Relaxed structures from a DFT study of interstitial B at the 90° Shockley partial in Si (Fd-3m)

They can include metastable forms and reference structures, such as a clean host or a free molecule. Learned potentials proposed many of the starting structures, and made any amorphous part.

The defect in the dipole's cell (BSi576, net moment 1 μB), relaxed in r2SCAN:
577
Lattice="18.8602 -18.9094 0.0129 21.0645 18.9094 -0.0214 0 0 15.3992" pbc="T T T"
Si 19.648 -16.154 0.019
Si 21.834 -15.356 0.018
Si 15.09 -12.979 0.01
Si 21.738 -13.002 0.011
Si 17.308 -12.194 0.013
Si 23.92 -12.18 0.008
Si 10.558 -9.858 0.012
Si 17.268 -9.829 0.01
Si 23.883 -9.844 0.003
Si 19.491 -9.05 0.008
Si 19.515 -6.689 0.009
Si 8.256 -5.889 0.008
Si 15.069 -5.889 0.004
Si 21.741 -5.905 0.005
Si 28.297 -3.708 0.003
Si 34.763 -3.575 -0.004
Si 15.164 -3.524 0.003
Si 21.84 -3.545 0.005
Si 3.676 -2.765 0.019
Si 24.073 -2.76 -0.003
Si 17.436 -2.749 0.005
Si 17.741 -0.4 0.014
Si 24.569 -0.437 0.016
Si 36.646 -0.397 0.002
Si 27.029 0.218 0.027
Si 1.093 0.394 0.035
Si 19.985 0.398 0.005
Si 27.129 2.612 0.015
Si 20.272 2.748 0.009
Si 7.345 2.786 0
Si 34.044 2.755 -0.002
Si 13.748 2.897 0.014
Si 29.436 3.375 0.047
Si 22.529 3.531 0.015
Si 15.955 3.616 0.006
Si 36.254 3.567 -0.006
Si 29.408 5.787 0.019
Si 22.628 5.891 0.006
Si 16.014 5.954 0.003
Si 18.226 6.719 0.001
Si 24.878 6.654 0.014
Si 31.637 6.655 -0.002
Si 24.899 9.026 0.004
Si 18.242 9.066 -0.001
Si 13.841 9.838 -0.001
Si 27.134 9.811 0.013
Si 20.453 9.851 -0.004
Si 13.808 12.173 0.007
Si 20.414 12.207 -0.008
Si 27.103 12.19 0
Si 15.991 12.985 -0.011
Si 22.626 12.989 -0.006
Si 22.531 15.348 -0.008
Si 18.076 16.151 -0.012
Si 3.355 -0.404 0.083
Si 7.632 0.423 0.071
Si 13.347 0.616 0.263
Si 11.135 0.617 1.256
Si 11.715 -3.425 1.805
Si 10.583 2.869 1.759
Si 16.336 -16.135 1.942
Si 18.536 -15.344 1.945
Si 18.429 -12.989 1.938
Si 25.028 -12.965 1.92
Si 13.949 -12.204 1.939
Si 20.633 -12.206 1.936
Si 20.588 -9.854 1.932
Si 13.917 -9.827 1.928
Si 27.184 -9.823 1.9
Si 22.792 -9.067 1.932
Si 29.403 -9.097 1.918
Si 9.435 -9.047 1.94
Si 16.151 -9.04 1.938
Si 29.384 -6.777 1.921
Si 16.171 -6.67 1.94
Si 22.803 -6.724 1.931
Si 9.433 -6.642 1.928
Si 25.011 -5.966 1.92
Si 31.563 -5.959 1.942
Si 18.415 -5.897 1.936
Si 11.684 -5.824 1.868
Si 25.049 -3.631 1.921
Si 31.52 -3.62 1.929
Si 4.831 -3.543 1.947
Si 18.514 -3.535 1.94
Si 27.25 -2.938 1.939
Si 20.764 -2.751 1.93
Si 33.671 -2.774 1.921
Si 14.051 -2.699 1.907
Si 21.054 -0.402 1.921
Si 33.336 -0.428 1.911
Si 23.336 0.37 1.875
Si 37.716 0.413 1.918
Si 23.648 2.719 1.922
Si 4.082 2.756 1.934
Si 16.971 2.762 1.933
Si 25.959 3.443 1.918
Si 19.199 3.55 1.932
Si 32.861 3.509 1.929
Si 6.233 3.603 1.904
Si 12.716 3.733 1.918
Si 26.013 5.829 1.921
Si 19.3 5.906 1.925
Si 32.789 5.881 1.923
Si 12.737 6.04 1.923
Si 28.276 6.59 1.946
Si 21.528 6.693 1.926
Si 8.346 6.764 1.858
Si 14.947 6.758 1.926
Si 28.279 9.001 1.932
Si 14.942 9.091 1.928
Si 21.556 9.053 1.922
Si 23.784 9.834 1.923
Si 17.144 9.864 1.919
Si 17.1 12.209 1.913
Si 23.753 12.201 1.92
Si 19.297 12.998 1.914
Si 25.977 12.998 1.923
Si 19.196 15.35 1.908
Si 21.388 16.142 1.913
Si 21.084 18.503 1.923
Si 7.054 -2.712 1.955
Si 14.528 -0.371 2.007
Si 31.053 0.24 1.971
Si 4.484 0.409 2.003
Si 16.744 0.407 1.959
Si 30.654 2.603 1.967
Si 27.856 -0.695 2.14
Si 6.796 -0.344 2.108
B 29.716 -0.718 3.091
Si 11.235 -0.343 3.462
Si 30.329 -2.698 3.737
Si 9.474 3.683 3.694
Si 26.085 -9.079 3.835
Si 12.779 -9.029 3.846
Si 26.077 -6.754 3.847
Si 12.789 -6.63 3.824
Si 28.281 -3.762 3.846
Si 34.778 -3.569 3.838
Si 10.655 -2.65 3.753
Si 24.298 -0.427 3.835
Si 36.674 -0.394 3.846
Si 26.536 0.292 3.812
Si 34.433 0.414 3.796
Si 13.69 2.785 3.823
Si 34.052 2.76 3.848
Si 22.537 3.53 3.839
Si 15.993 5.917 3.847
Si 22.637 5.894 3.843
Si 9.455 6.008 3.76
Si 31.624 6.633 3.85
Si 18.209 6.696 3.846
Si 24.89 6.661 3.836
Si 11.647 6.775 3.845
Si 18.232 9.049 3.838
Si 24.916 9.041 3.839
Si 11.638 9.095 3.847
Si 20.443 9.839 3.844
Si 27.156 9.841 3.844
Si 20.406 12.196 3.838
Si 27.146 12.237 3.841
Si 15.997 12.993 3.836
Si 22.616 12.979 3.841
Si 22.513 15.338 3.837
Si 18.093 16.153 3.833
Si 19.656 -16.148 3.871
Si 21.841 -15.347 3.871
Si 15.095 -12.983 3.864
Si 21.739 -12.997 3.862
Si 17.312 -12.198 3.865
Si 23.93 -12.201 3.856
Si 10.549 -9.872 3.863
Si 23.886 -9.86 3.853
Si 17.27 -9.836 3.86
Si 19.491 -9.057 3.858
Si 19.513 -6.698 3.857
Si 28.296 -6.062 3.859
Si 15.05 -5.867 3.863
Si 21.734 -5.912 3.856
Si 8.319 -5.81 3.861
Si 21.826 -3.557 3.858
Si 15.12 -3.49 3.869
Si 8.307 -3.394 3.853
Si 3.651 -2.773 3.862
Si 24.05 -2.779 3.852
Si 17.412 -2.739 3.865
Si 3.337 -0.41 3.871
Si 17.716 -0.389 3.92
Si 1.104 0.401 3.851
Si 13.432 0.427 3.9
Si 19.987 0.397 3.87
Si 27.034 2.623 3.864
Si 20.279 2.748 3.852
Si 7.302 2.889 3.855
Si 29.407 3.292 3.895
Si 15.905 3.563 3.852
Si 36.263 3.566 3.851
Si 29.396 5.737 3.875
Si 13.839 9.866 3.85
Si 13.805 12.204 3.854
Si 7.709 0.599 4.123
Si 29.618 -0.374 4.977
Si 9.911 0.606 5.125
Si 10.453 2.85 5.626
Si 31.476 -3.497 5.71
Si 11.704 -3.434 5.739
Si 33.463 -0.416 5.732
Si 8.362 6.748 5.71
Si 17.104 12.18 5.748
Si 16.332 -16.143 5.802
Si 18.534 -15.35 5.801
Si 18.428 -12.992 5.794
Si 25.029 -12.948 5.794
Si 13.951 -12.202 5.786
Si 20.633 -12.207 5.79
Si 20.587 -9.853 5.786
Si 13.916 -9.827 5.771
Si 27.196 -9.828 5.754
Si 9.429 -9.053 5.785
Si 22.793 -9.066 5.779
Si 29.404 -9.066 5.785
Si 16.15 -9.045 5.782
Si 9.43 -6.651 5.784
Si 16.173 -6.679 5.778
Si 22.801 -6.722 5.782
Si 29.394 -6.745 5.793
Si 25.01 -5.959 5.775
Si 18.415 -5.905 5.781
Si 31.549 -5.869 5.755
Si 11.676 -5.832 5.762
Si 4.815 -3.561 5.777
Si 25.057 -3.627 5.784
Si 18.515 -3.546 5.781
Si 27.27 -2.933 5.777
Si 20.761 -2.754 5.782
Si 33.673 -2.775 5.75
Si 7.023 -2.714 5.769
Si 14.012 -2.693 5.818
Si 27.456 -0.61 5.755
Si 21.043 -0.404 5.789
Si 4.323 0.402 5.823
Si 16.588 0.413 5.846
Si 23.277 0.394 5.769
Si 37.763 0.412 5.759
Si 23.611 2.739 5.773
Si 4.088 2.768 5.783
Si 16.959 2.756 5.779
Si 19.196 3.542 5.773
Si 25.899 3.492 5.758
Si 32.883 3.518 5.791
Si 6.244 3.626 5.799
Si 12.666 3.585 5.75
Si 12.709 5.93 5.753
Si 19.299 5.902 5.77
Si 25.988 5.862 5.767
Si 32.792 5.889 5.778
Si 28.251 6.617 5.768
Si 14.915 6.715 5.768
Si 21.53 6.683 5.768
Si 21.555 9.044 5.766
Si 28.268 9.016 5.766
Si 14.927 9.061 5.765
Si 17.137 9.835 5.76
Si 23.784 9.82 5.765
Si 23.748 12.188 5.762
Si 19.298 12.987 5.762
Si 25.969 12.983 5.763
Si 19.205 15.343 5.756
Si 21.398 16.141 5.766
Si 21.144 18.509 5.773
Si 6.531 -0.378 5.882
Si 14.266 -0.332 5.946
Si 30.653 2.675 5.883
Si 31.314 0.394 6.289
Si 9.815 -0.375 7.311
Si 10.403 -2.683 7.596
Si 9.471 3.673 7.585
Si 9.447 5.996 7.636
Si 19.662 -16.15 7.725
Si 21.845 -15.349 7.722
Si 15.08 -12.993 7.716
Si 21.748 -12.992 7.714
Si 17.3 -12.201 7.717
Si 23.931 -12.164 7.711
Si 10.547 -9.867 7.714
Si 17.261 -9.836 7.712
Si 23.9 -9.823 7.706
Si 12.783 -9.052 7.697
Si 19.485 -9.054 7.71
Si 26.106 -9.043 7.68
Si 12.809 -6.666 7.674
Si 19.506 -6.694 7.711
Si 26.119 -6.704 7.696
Si 8.254 -5.888 7.706
Si 15.063 -5.894 7.705
Si 21.731 -5.909 7.708
Si 28.333 -5.938 7.712
Si 21.823 -3.551 7.712
Si 28.378 -3.593 7.728
Si 34.783 -3.622 7.657
Si 8.179 -3.515 7.697
Si 15.159 -3.527 7.705
Si 3.677 -2.768 7.719
Si 17.431 -2.752 7.707
Si 24.051 -2.765 7.706
Si 17.735 -0.401 7.716
Si 24.32 -0.411 7.693
Si 36.731 -0.407 7.681
Si 19.974 0.4 7.704
Si 26.574 0.359 7.679
Si 34.515 0.367 7.655
Si 20.266 2.75 7.705
Si 26.995 2.696 7.687
Si 34.03 2.708 7.722
Si 7.347 2.786 7.7
Si 13.753 2.895 7.712
Si 29.32 3.426 7.725
Si 22.521 3.536 7.703
Si 15.96 3.615 7.702
Si 36.24 3.553 7.71
Si 29.36 5.822 7.704
Si 22.624 5.895 7.7
Si 16.017 5.954 7.694
Si 31.609 6.64 7.698
Si 11.652 6.738 7.674
Si 18.23 6.718 7.696
Si 24.874 6.657 7.699
Si 24.896 9.027 7.696
Si 11.645 9.059 7.676
Si 18.244 9.066 7.691
Si 20.457 9.844 7.693
Si 27.133 9.808 7.695
Si 13.833 9.871 7.675
Si 13.793 12.219 7.668
Si 20.416 12.2 7.688
Si 27.101 12.188 7.69
Si 16.005 12.955 7.667
Si 22.629 12.982 7.692
Si 22.531 15.342 7.691
Si 18.088 16.136 7.673
Si 30.587 -2.82 7.778
Si 3.37 -0.405 7.79
Si 1.117 0.397 7.75
Si 7.63 0.423 7.773
Si 13.356 0.614 7.963
Si 31.166 -0.612 8.41
Si 11.141 0.615 8.952
Si 33.351 -0.607 9.429
Si 11.715 -3.422 9.505
Si 10.587 2.866 9.456
Si 16.34 -16.146 9.643
Si 18.539 -15.345 9.645
Si 18.431 -12.989 9.638
Si 25.029 -12.966 9.62
Si 13.901 -12.254 9.637
Si 20.637 -12.2 9.635
Si 13.892 -9.861 9.628
Si 20.596 -9.844 9.631
Si 27.185 -9.828 9.599
Si 16.131 -9.062 9.638
Si 29.403 -9.107 9.611
Si 9.429 -9.04 9.638
Si 22.803 -9.047 9.631
Si 29.393 -6.79 9.614
Si 16.158 -6.685 9.641
Si 22.821 -6.698 9.629
Si 9.431 -6.637 9.627
Si 18.403 -5.907 9.637
Si 25.035 -5.919 9.619
Si 11.682 -5.822 9.567
Si 25.112 -3.569 9.624
Si 4.829 -3.55 9.647
Si 18.502 -3.542 9.643
Si 33.745 -2.903 9.617
Si 20.749 -2.753 9.637
Si 27.326 -2.801 9.645
Si 14.052 -2.696 9.609
Si 21.01 -0.399 9.645
Si 27.535 -0.443 9.616
Si 23.263 0.395 9.628
Si 37.726 0.403 9.626
Si 23.612 2.739 9.632
Si 4.086 2.754 9.636
Si 16.976 2.765 9.634
Si 32.738 3.383 9.628
Si 25.906 3.492 9.639
Si 6.236 3.601 9.604
Si 19.206 3.55 9.638
Si 12.72 3.729 9.616
Si 32.725 5.8 9.619
Si 19.302 5.908 9.627
Si 25.988 5.865 9.631
Si 12.742 6.035 9.619
Si 28.249 6.632 9.643
Si 21.533 6.688 9.631
Si 8.346 6.76 9.556
Si 14.948 6.761 9.612
Si 21.556 9.05 9.624
Si 28.266 9.027 9.627
Si 14.942 9.095 9.604
Si 23.787 9.825 9.626
Si 17.148 9.857 9.615
Si 17.103 12.2 9.61
Si 23.753 12.194 9.622
Si 19.3 12.988 9.612
Si 25.978 12.99 9.622
Si 19.194 15.338 9.604
Si 21.386 16.136 9.611
Si 21.093 18.497 9.63
Si 31.586 -6.023 9.664
Si 31.574 -3.708 9.687
Si 7.052 -2.714 9.655
Si 14.536 -0.369 9.712
Si 4.486 0.407 9.713
Si 16.755 0.409 9.669
Si 30.375 2.658 9.701
Si 6.797 -0.346 9.812
Si 29.722 0.367 9.898
Si 11.236 -0.342 11.161
Si 34.299 0.342 11.423
Si 9.475 3.676 11.392
Si 26.084 -9.081 11.53
Si 12.777 -9.027 11.544
Si 26.078 -6.755 11.539
Si 12.789 -6.628 11.522
Si 28.293 -6.059 11.532
Si 28.311 -3.754 11.537
Si 24.058 -2.763 11.547
Si 10.654 -2.648 11.453
Si 36.592 -0.413 11.499
Si 34.006 2.709 11.523
Si 13.692 2.786 11.524
Si 36.226 3.537 11.531
Si 15.992 5.923 11.542
Si 9.455 6 11.457
Si 31.613 6.642 11.548
Si 18.21 6.699 11.55
Si 11.647 6.764 11.54
Si 11.639 9.08 11.54
Si 18.229 9.052 11.544
Si 13.853 9.817 11.549
Si 20.443 9.838 11.547
Si 20.402 12.195 11.543
Si 27.145 12.238 11.546
Si 22.614 12.976 11.543
Si 22.508 15.334 11.54
Si 18.097 16.144 11.535
Si 19.657 -16.152 11.569
Si 21.841 -15.349 11.569
Si 15.075 -13.006 11.554
Si 21.738 -12.998 11.56
Si 17.297 -12.211 11.559
Si 23.929 -12.202 11.553
Si 10.549 -9.866 11.558
Si 23.886 -9.86 11.55
Si 17.264 -9.847 11.556
Si 19.487 -9.06 11.555
Si 19.513 -6.7 11.554
Si 15.049 -5.866 11.563
Si 21.735 -5.907 11.553
Si 8.318 -5.808 11.562
Si 21.833 -3.551 11.553
Si 34.802 -3.61 11.575
Si 15.12 -3.489 11.57
Si 8.306 -3.394 11.553
Si 30.45 -2.892 11.597
Si 3.647 -2.778 11.563
Si 17.41 -2.736 11.57
Si 3.329 -0.416 11.578
Si 17.722 -0.387 11.639
Si 24.301 -0.409 11.561
Si 26.53 0.35 11.56
Si 1.092 0.395 11.564
Si 13.433 0.429 11.601
Si 19.997 0.399 11.611
Si 20.283 2.75 11.567
Si 26.994 2.685 11.587
Si 7.303 2.885 11.555
Si 22.541 3.53 11.572
Si 29.318 3.451 11.638
Si 15.906 3.568 11.55
Si 29.358 5.837 11.594
Si 22.638 5.895 11.559
Si 24.89 6.66 11.567
Si 24.915 9.04 11.554
Si 27.154 9.843 11.555
Si 13.832 12.138 11.562
Si 16.01 12.959 11.55
Si 7.711 0.595 11.825
Si 29.877 -0.641 12.003
Si 9.913 0.605 12.826
Si 27.778 -0.643 13.28
Si 10.453 2.85 13.326
Si 27.188 -9.844 13.448
Si 11.704 -3.433 13.438
Si 27.286 -2.922 13.45
Si 33.414 -0.43 13.438
Si 37.67 0.394 13.447
Si 8.358 6.735 13.406
Si 16.315 -16.15 13.483
Si 18.521 -15.357 13.489
Si 18.421 -12.998 13.486
Si 25.024 -12.955 13.491
Si 13.954 -12.195 13.478
Si 20.628 -12.211 13.485
Si 20.586 -9.855 13.482
Si 13.92 -9.822 13.466
Si 22.792 -9.066 13.474
Si 29.396 -9.087 13.472
Si 9.432 -9.049 13.486
Si 16.154 -9.041 13.479
Si 29.382 -6.772 13.473
Si 16.178 -6.675 13.476
Si 22.806 -6.72 13.476
Si 9.431 -6.648 13.483
Si 25.014 -5.952 13.464
Si 31.58 -6.005 13.485
Si 18.421 -5.901 13.479
Si 11.677 -5.83 13.461
Si 31.532 -3.684 13.489
Si 4.813 -3.562 13.479
Si 25.072 -3.614 13.468
Si 18.523 -3.542 13.479
Si 33.664 -2.791 13.47
Si 7.022 -2.716 13.469
Si 14.011 -2.691 13.518
Si 20.772 -2.749 13.482
Si 21.101 -0.404 13.52
Si 4.322 0.399 13.523
Si 23.369 0.377 13.543
Si 31.228 0.408 13.503
Si 23.638 2.729 13.504
Si 30.651 2.711 13.5
Si 4.085 2.764 13.482
Si 16.956 2.762 13.483
Si 19.194 3.545 13.482
Si 25.929 3.469 13.532
Si 32.877 3.532 13.466
Si 6.241 3.62 13.497
Si 12.665 3.586 13.451
Si 26 5.849 13.502
Si 12.707 5.931 13.455
Si 19.296 5.904 13.476
Si 32.799 5.899 13.466
Si 28.252 6.639 13.517
Si 14.917 6.704 13.473
Si 21.528 6.685 13.479
Si 14.933 9.044 13.477
Si 21.553 9.047 13.472
Si 28.266 9.03 13.489
Si 17.136 9.836 13.473
Si 23.782 9.823 13.475
Si 17.102 12.183 13.475
Si 23.746 12.189 13.467
Si 19.294 12.993 13.468
Si 25.969 12.982 13.468
Si 19.2 15.351 13.468
Si 21.393 16.142 13.469
Si 21.085 18.505 13.467
Si 6.53 -0.38 13.582
Si 14.262 -0.329 13.649
Si 16.582 0.418 13.552
Si 9.816 -0.375 15.01
Si 10.403 -2.684 15.296
Si 9.469 3.673 15.285
Si 9.444 5.996 15.336
Si 26.087 -9.075 15.374
Si 12.793 -9.043 15.394
Si 12.814 -6.66 15.372
Si 26.084 -6.747 15.387
Si 28.294 -6.021 15.396
Si 8.18 -3.516 15.397
Si 30.457 -2.873 15.389
Si 30.302 -0.544 15.354
Si 34.406 0.4 15.387
Si 11.648 6.741 15.375
Si 11.639 9.063 15.378
